Relaxed point defects in Zn3MoN4 (Pmn21)

Each is one defect in a periodic cell, named by the atoms that it adds and removes. Nearby atoms may have rearranged, and its site needn't be the most stable one. Unless it was free, the lattice is the bulk crystal's, which may come from another functional.

Mo in place of one N atom (Mo9N31Zn24, charge -3), loosely relaxed in r2SCAN:
64
Lattice="6.499 5.6222 -5.2965 6.499 -5.6222 -5.2965 -6.499 5.6222 -5.2965" pbc="T T T"
Mo 6.459 4.561 -13.317
Zn 3.286 4.669 -13.165
N 8.059 3.77 -12.681
N 4.948 3.676 -12.631
N 3.211 6.584 -12.417
Mo 3.266 0.913 -10.706
Zn 8.154 3.789 -10.67
Zn 6.479 1.106 -10.589
Zn 1.692 3.779 -10.611
Zn 4.878 3.788 -10.614
Mo 3.263 6.59 -10.555
Zn 1.599 9.362 -10.606
Mo 9.823 1.092 -10.521
Zn 0.052 6.483 -10.473
N 1.669 1.745 -10.38
N 4.736 1.89 -10.009
N 3.291 4.844 -9.955
N 9.838 -0.62 -9.85
N 8.219 1.895 -9.925
N 6.523 4.693 -9.903
N 1.738 7.456 -9.923
N -0.076 10.233 -9.901
N 6.331 -0.745 -9.653
N 0.115 4.575 -9.719
Zn 0.776 1.955 -8.725
Zn 4.854 1.905 -7.996
Mo 6.551 4.696 -8.038
Zn 3.223 -0.805 -7.939
Zn -1.695 1.895 -7.876
Zn 8.087 1.894 -7.908
Zn -1.483 7.368 -7.933
Zn 1.669 7.431 -7.887
Mo 6.458 -0.888 -7.838
Mo 0.084 4.476 -7.784
Zn 3.115 4.545 -7.847
N -0.164 0.633 -7.362
N 5.086 3.812 -7.41
N 4.92 -1.796 -7.274
N 8.049 -1.794 -7.349
N -1.614 3.784 -7.299
N 8.062 3.811 -7.337
N -3.19 6.554 -7.268
N 6.49 0.862 -7.219
N 3.249 1.104 -7.195
N 0.121 6.334 -7.231
N 3.319 6.552 -7.081
Mo 1.788 2.633 -6.707
Zn 6.382 -4.851 -5.517
Zn 4.68 3.694 -5.408
Zn 0.002 1.015 -5.336
Mo 3.367 0.979 -5.266
Zn -1.583 3.778 -5.3
Zn 4.924 -1.783 -5.232
Zn 1.542 4.442 -5.214
N 3.229 -0.852 -4.723
N -1.711 1.878 -4.657
N 1.759 1.917 -4.709
N -3.272 4.811 -4.713
N 4.925 -3.722 -4.633
N 4.905 1.834 -4.633
Zn 3.262 -0.949 -2.722
Zn 1.66 1.929 -2.728
Zn -1.64 1.919 -2.639
N 0.014 0.856 -2.171

Mo in place of one N atom (Mo9N31Zn24, charge +2, atomic moments summing to 0.9 μB), loosely relaxed in r2SCAN:
64
Lattice="6.499 5.6222 -5.2965 6.499 -5.6222 -5.2965 -6.499 5.6222 -5.2965" pbc="T T T"
Mo 6.462 4.708 -13.236
N 4.94 3.795 -12.626
N 8.035 3.92 -12.565
N 3.218 6.556 -12.495
Mo 9.76 0.99 -10.654
Zn 1.425 3.655 -10.746
Mo 3.208 0.933 -10.639
Zn 6.492 1.175 -10.578
Zn 4.813 3.751 -10.611
Zn 8.208 3.825 -10.555
Mo 3.209 6.526 -10.634
Zn 1.565 9.358 -10.611
N 1.681 1.793 -10.045
N 4.742 1.838 -10.011
N 8.238 1.87 -10.024
N 3.132 4.753 -9.973
N 1.655 7.408 -9.962
N 6.488 4.632 -9.822
N -0.013 10.292 -9.786
Mo 1.278 5.431 -8.864
Mo 6.479 -0.978 -8.132
Zn -1.669 1.838 -8.022
Zn 1.588 1.828 -8.022
Zn 4.854 1.827 -8.004
Zn 8.127 1.863 -7.969
Mo 6.525 4.636 -7.969
Zn -1.654 7.509 -7.989
Zn 3.256 -0.884 -7.925
Zn 9.741 -0.94 -7.949
Zn 3.439 4.528 -7.864
Zn 1.63 7.756 -7.877
N 1.472 3.759 -7.557
N 7.995 -1.858 -7.489
N 6.495 0.756 -7.474
N -0.055 6.401 -7.497
N 4.998 -1.835 -7.448
N -0.047 0.84 -7.356
N -1.671 3.685 -7.254
N 5.047 3.692 -7.296
N 8.056 3.773 -7.343
N 3.233 0.987 -7.178
N 3.149 6.522 -7.238
N -3.265 6.569 -7.191
Mo -0.134 4.568 -6.881
Zn 6.344 0.875 -5.45
Zn 6.464 -4.712 -5.323
Zn -0.038 0.907 -5.328
Mo 3.248 0.938 -5.327
Zn 4.899 3.759 -5.283
Zn 5.155 -1.725 -5.199
Zn 1.814 3.66 -5.176
Zn -1.906 3.601 -5.145
N 4.785 -3.713 -4.767
N -0.012 4.655 -4.813
N 3.389 -0.82 -4.701
N -1.751 1.727 -4.662
N 1.678 1.771 -4.711
N 4.742 1.859 -4.726
N -3.34 4.813 -4.659
N 3.282 4.862 -4.714
Zn 3.253 -0.936 -2.683
Zn 1.579 1.804 -2.684
Zn -1.643 1.817 -2.637
N -0.03 0.762 -2.045

Mo in place of one N atom (Mo9N31Zn24, charge +4, atomic moments summing to 0.9 μB), loosely relaxed in r2SCAN:
64
Lattice="6.499 5.6222 -5.2965 6.499 -5.6222 -5.2965 -6.499 5.6222 -5.2965" pbc="T T T"
Zn 3.274 4.682 -13.239
Mo 6.471 4.699 -13.221
N 4.942 3.79 -12.604
N 8.035 3.887 -12.563
N 3.238 6.561 -12.464
Zn 1.469 3.581 -10.829
Mo 3.216 0.921 -10.643
Mo 9.773 0.987 -10.619
Zn 4.806 3.757 -10.596
Zn 8.162 3.827 -10.553
Mo 3.222 6.541 -10.629
Zn 1.557 9.356 -10.604
Zn 6.494 1.168 -10.341
N 1.683 1.792 -10.053
N 4.726 1.847 -10.002
N 8.253 1.88 -10.006
N 3.059 4.755 -9.953
N 1.602 7.343 -9.962
N 6.464 4.641 -9.806
N -0.012 10.278 -9.765
Mo 1.23 5.396 -8.991
Mo 6.474 -0.973 -8.133
Zn -1.63 1.841 -8.005
Zn 1.594 1.837 -8.026
Zn 4.799 1.869 -7.995
Zn 8.158 1.884 -7.961
Mo 6.522 4.635 -7.956
Zn -1.633 7.526 -7.993
Zn 3.225 -0.882 -7.94
Zn 1.7 7.721 -7.857
Zn 3.437 4.625 -7.802
N 1.46 3.824 -7.657
N -0.005 6.34 -7.674
N 7.99 -1.855 -7.533
N 6.491 0.761 -7.523
N 4.996 -1.822 -7.435
N -0.024 0.841 -7.348
N -1.634 3.708 -7.268
N 5.027 3.713 -7.288
N 8.058 3.767 -7.329
N 3.22 0.981 -7.176
N -3.224 6.565 -7.192
N 3.227 6.574 -7.191
Mo -0.116 4.588 -6.901
Zn 6.311 0.985 -5.54
Zn 6.47 -4.738 -5.305
Zn 4.93 -1.833 -5.349
Zn -0.029 0.901 -5.329
Mo 3.238 0.939 -5.329
Zn 4.902 3.763 -5.276
Zn -1.906 3.603 -5.165
Zn 1.816 3.66 -5.029
N -0.01 4.666 -4.84
N 4.803 -3.731 -4.727
N 3.351 -0.817 -4.699
N -1.753 1.733 -4.652
N 1.674 1.767 -4.704
N 4.745 1.855 -4.728
N -3.337 4.801 -4.666
N 3.293 4.859 -4.695
Zn 3.247 -0.938 -2.684
Zn 1.604 1.76 -2.68
Zn -1.586 1.821 -2.64
N -0.008 0.761 -2.027

Mo in place of one N atom (Mo9N31Zn24, charge +6, atomic moments summing to 0.9 μB), loosely relaxed in r2SCAN:
64
Lattice="6.499 5.6222 -5.2965 6.499 -5.6222 -5.2965 -6.499 5.6222 -5.2965" pbc="T T T"
Zn 3.308 4.674 -13.245
Mo 6.478 4.69 -13.216
N 4.95 3.775 -12.592
N 8.034 3.869 -12.561
N 3.264 6.58 -12.476
Zn 1.551 3.528 -10.922
Mo 3.264 6.552 -10.672
Mo 3.218 0.918 -10.644
Mo 9.783 0.987 -10.586
Zn 4.843 3.751 -10.595
Zn 1.561 9.394 -10.601
Zn 8.136 3.836 -10.548
Zn 6.488 1.2 -10.285
N 1.682 1.799 -10.068
N 4.714 1.857 -9.997
N 8.254 1.887 -10.003
N 2.998 4.777 -9.949
N 1.584 7.243 -9.942
N 6.453 4.653 -9.793
N -0.009 10.266 -9.756
Mo 1.242 5.399 -9.069
Mo 6.463 -0.967 -8.129
Zn 1.59 1.829 -8.049
Zn -1.589 1.851 -8.016
Zn 4.765 1.891 -7.997
Zn 8.16 1.899 -7.98
Zn -1.646 7.525 -8.008
Zn 3.205 -0.871 -7.938
Mo 6.516 4.633 -7.944
N 1.395 3.867 -7.751
Zn 1.731 7.686 -7.779
Zn 3.43 4.682 -7.747
N 0.008 6.266 -7.725
N 7.997 -1.848 -7.582
N 6.492 0.77 -7.549
N 4.993 -1.817 -7.434
N -0.014 0.84 -7.348
N 5.007 3.724 -7.288
N 8.056 3.754 -7.31
N 3.204 0.991 -7.173
N -1.612 3.725 -7.24
N -3.206 6.553 -7.188
N 3.273 6.6 -7.148
Mo -0.114 4.584 -6.848
Zn 6.299 1.113 -5.623
Zn 4.762 -1.906 -5.423
Zn 6.472 -4.746 -5.302
Zn -0.008 0.892 -5.338
Mo 3.235 0.941 -5.33
Zn 4.902 3.767 -5.276
Zn -1.917 3.608 -5.135
Zn 1.834 3.646 -4.896
N -0.005 4.664 -4.849
N 4.818 -3.733 -4.707
N 3.324 -0.812 -4.69
N -1.747 1.729 -4.658
N 1.673 1.755 -4.693
N 4.753 1.852 -4.726
N -3.338 4.802 -4.655
N 3.304 4.856 -4.682
Zn 3.233 -0.943 -2.686
Zn 1.611 1.72 -2.676
Zn -1.565 1.818 -2.637
N -0.004 0.755 -2.02

Mo in place of one N atom (Mo9N31Zn24, charge -2, atomic moments summing to 0.9 μB), loosely relaxed in r2SCAN:
64
Lattice="6.499 5.6222 -5.2965 6.499 -5.6222 -5.2965 -6.499 5.6222 -5.2965" pbc="T T T"
Mo 6.546 4.628 -13.188
Zn 3.337 4.687 -13.201
N 4.992 3.738 -12.6
N 8.104 3.739 -12.638
N 3.289 6.591 -12.409
Mo 3.291 0.953 -10.705
Zn 1.739 3.923 -10.729
Zn 6.54 1.053 -10.592
Zn 8.167 3.743 -10.63
Zn 4.857 3.759 -10.591
Zn 1.628 9.366 -10.564
Mo 9.851 1.029 -10.515
Zn -0.011 6.511 -10.498
Mo 3.262 6.594 -10.539
N 1.739 1.847 -10.416
N 4.788 1.863 -10
N 9.832 -0.716 -9.896
N 8.277 1.86 -9.909
N 3.296 4.853 -9.914
N 1.714 7.443 -9.942
N 0.061 4.589 -9.755
N 6.518 4.605 -9.838
N 0.007 10.291 -9.792
N 6.418 -0.801 -9.716
Zn 0.465 2.432 -9.16
Zn 3.226 -0.816 -7.96
Zn 4.843 1.884 -7.974
Mo 6.505 4.642 -7.985
Mo 6.481 -0.892 -7.894
Zn 8.131 1.872 -7.894
Zn -1.477 7.42 -7.949
Zn 1.667 7.425 -7.904
Zn -1.574 1.891 -7.8
Mo -0.008 4.504 -7.779
Zn 3.033 4.454 -7.796
N 8.076 -1.775 -7.405
N 4.941 -1.796 -7.312
N 6.495 0.852 -7.255
N -1.667 3.841 -7.278
N 4.997 3.804 -7.339
N 8.034 3.791 -7.305
N 0.129 6.365 -7.255
N -3.173 6.583 -7.282
N 0.096 0.72 -7.214
N 3.19 1.078 -7.232
N 3.301 6.536 -7.058
Mo 1.481 2.397 -6.918
Zn 6.483 -4.915 -5.523
Zn 4.856 -1.773 -5.295
Mo 3.272 1.005 -5.299
Zn -1.617 3.8 -5.258
Zn 4.868 3.755 -5.308
Zn 1.613 4.143 -5.255
Zn -0.056 0.925 -5.137
N 3.216 -0.806 -4.729
N 1.67 1.892 -4.717
N 4.822 1.873 -4.675
N -3.274 4.84 -4.711
N 4.961 -3.745 -4.634
N -1.732 1.891 -4.619
Zn 3.199 -0.905 -2.718
Zn 1.673 1.916 -2.707
Zn -1.649 1.904 -2.595
N 0.012 0.822 -2.171

Mo in place of one Zn atom (Mo9N32Zn23, charge +4), loosely relaxed in r2SCAN:
64
Lattice="6.499 5.6222 -5.2965 6.499 -5.6222 -5.2965 -6.499 5.6222 -5.2965" pbc="T T T"
Mo 6.497 4.648 -13.25
N 4.986 3.794 -12.636
N 8.016 3.799 -12.647
N 3.26 6.571 -12.452
Mo 3.278 0.938 -10.589
Zn 6.528 0.922 -10.593
Mo 9.737 0.949 -10.601
Zn 8.106 3.736 -10.59
Zn 1.62 3.833 -10.625
Zn 4.864 3.759 -10.602
Zn 0.014 6.574 -10.598
Mo 3.249 6.572 -10.598
Zn 1.632 9.353 -10.638
N 4.788 1.807 -9.999
N 8.211 1.831 -9.983
N 3.235 4.799 -9.973
N 1.717 7.459 -9.99
N 1.651 1.853 -9.788
N -0.042 4.676 -9.777
N 6.493 4.665 -9.821
N 0.012 10.25 -9.775
Zn 3.261 -1.038 -8.001
Zn 8.113 1.849 -7.953
Zn -1.722 1.928 -7.989
Zn 4.976 1.886 -7.986
Mo -0.043 4.693 -7.957
Zn 3.339 4.736 -7.966
Mo 6.506 4.659 -7.956
Zn 1.632 7.476 -7.978
Mo 6.488 -0.963 -7.949
Zn 9.738 -0.939 -7.945
Mo 1.62 1.88 -7.905
Zn -1.607 7.495 -7.938
N 0.089 0.945 -7.357
N 8.034 3.778 -7.352
N 8.028 -1.854 -7.322
N 4.947 -1.832 -7.333
N 6.487 0.785 -7.318
N 3.157 1.02 -7.263
N 1.56 3.664 -7.325
N -1.547 3.825 -7.34
N 4.976 3.768 -7.327
N 0.008 6.416 -7.335
N 3.239 6.576 -7.161
N -3.23 6.582 -7.116
Zn 6.421 -4.712 -5.33
Zn 4.858 -1.881 -5.321
Mo 3.252 0.948 -5.263
Zn -1.622 3.746 -5.308
Zn 4.853 3.753 -5.309
Zn -0.025 0.946 -5.161
Zn 1.658 3.774 -5.171
N 4.783 -3.787 -4.687
N 3.241 -0.784 -4.7
N -1.725 1.845 -4.685
N 1.736 1.82 -4.679
N 4.764 1.816 -4.682
N -3.248 4.83 -4.708
N 3.266 4.819 -4.676
N -0.005 4.652 -4.511
Zn 3.214 -0.936 -2.647
Zn -1.618 1.864 -2.646
Zn 1.607 1.87 -2.615
N 0.021 0.796 -2.027

Mo in place of one Zn atom (Mo9N32Zn23, charge +3, atomic moments summing to 0.9 μB), loosely relaxed in r2SCAN:
64
Lattice="6.499 5.6222 -5.2965 6.499 -5.6222 -5.2965 -6.499 5.6222 -5.2965" pbc="T T T"
Mo 6.501 4.631 -13.26
N 4.976 3.795 -12.635
N 8.021 3.782 -12.644
N 3.26 6.575 -12.457
Mo 3.261 0.945 -10.582
Zn 6.517 0.934 -10.584
Mo 9.737 0.951 -10.601
Zn 8.117 3.745 -10.595
Zn 1.615 3.822 -10.623
Zn 4.865 3.759 -10.603
Zn 0.008 6.575 -10.594
Mo 3.249 6.573 -10.603
Zn 1.633 9.359 -10.631
N 4.779 1.817 -9.989
N 8.21 1.836 -9.983
N 3.239 4.806 -9.984
N 1.716 7.457 -9.99
N 1.632 1.853 -9.862
N -0.04 4.679 -9.773
N 6.496 4.665 -9.822
N 0.006 10.251 -9.791
Zn 3.26 -1.015 -7.98
Zn 9.739 -0.938 -7.953
Zn -1.687 1.908 -7.97
Zn 4.949 1.877 -7.972
Zn 8.115 1.855 -7.954
Zn 3.325 4.73 -7.969
Mo 6.506 4.66 -7.96
Zn 1.633 7.474 -7.974
Mo 6.492 -0.96 -7.95
Mo 1.629 1.879 -7.921
Mo -0.036 4.694 -7.946
Zn -1.613 7.495 -7.928
N 1.587 3.714 -7.358
N 4.954 -1.833 -7.328
N 8.029 -1.849 -7.327
N 6.49 0.789 -7.318
N 0.079 0.884 -7.349
N -1.539 3.815 -7.327
N 4.977 3.771 -7.332
N 8.033 3.78 -7.347
N 0.006 6.422 -7.325
N 3.186 0.993 -7.205
N 3.248 6.58 -7.159
N -3.24 6.583 -7.116
Zn 6.429 -4.701 -5.328
Zn 4.857 -1.88 -5.311
Zn -1.632 3.75 -5.295
Zn 4.851 3.75 -5.312
Zn -0.024 0.941 -5.211
Mo 3.251 0.948 -5.248
Zn 1.652 3.772 -5.215
N 4.776 -3.787 -4.677
N 3.244 -0.793 -4.676
N -1.723 1.841 -4.686
N 1.726 1.829 -4.68
N 4.77 1.823 -4.669
N -3.254 4.829 -4.693
N 3.258 4.817 -4.684
N -0.003 4.656 -4.513
Zn -1.614 1.865 -2.652
Zn 3.224 -0.939 -2.635
Zn 1.606 1.869 -2.625
N 0.015 0.795 -2.034
